Relaxed crystal structures

TiSb12O20 (I23), relaxed in r2SCAN:
{"group": "I23", "cell": {"a": 9.99}, "sites": [["Sb", "24f", 0.0231, 0.1752, 0.3199], ["Ti", "2a", 0, 0, 0], ["O", "8c", 0.1919, 0.1919, 0.1919], ["O", "8c", 0.3945, 0.3945, 0.3945], ["O", "24f", 0.0168, 0.3603, 0.7347]]}

ZrSb12O20 (I23), relaxed in r2SCAN:
{"group": "I23", "cell": {"a": 10.029}, "sites": [["Sb", "24f", 0.0208, 0.1754, 0.3206], ["Zr", "2a", 0, 0, 0], ["O", "8c", 0.1856, 0.1856, 0.1856], ["O", "8c", 0.3864, 0.3864, 0.3864], ["O", "24f", 0.0172, 0.3599, 0.7334]]}

TiAs12O20 (I23), relaxed in r2SCAN:
{"group": "I23", "cell": {"a": 9.429}, "sites": [["As", "24f", 0.0259, 0.1801, 0.3168], ["Ti", "2a", 0, 0, 0], ["O", "8c", 0.1892, 0.1892, 0.1892], ["O", "8c", 0.3886, 0.3886, 0.3886], ["O", "24f", 0.018, 0.3549, 0.7296]]}
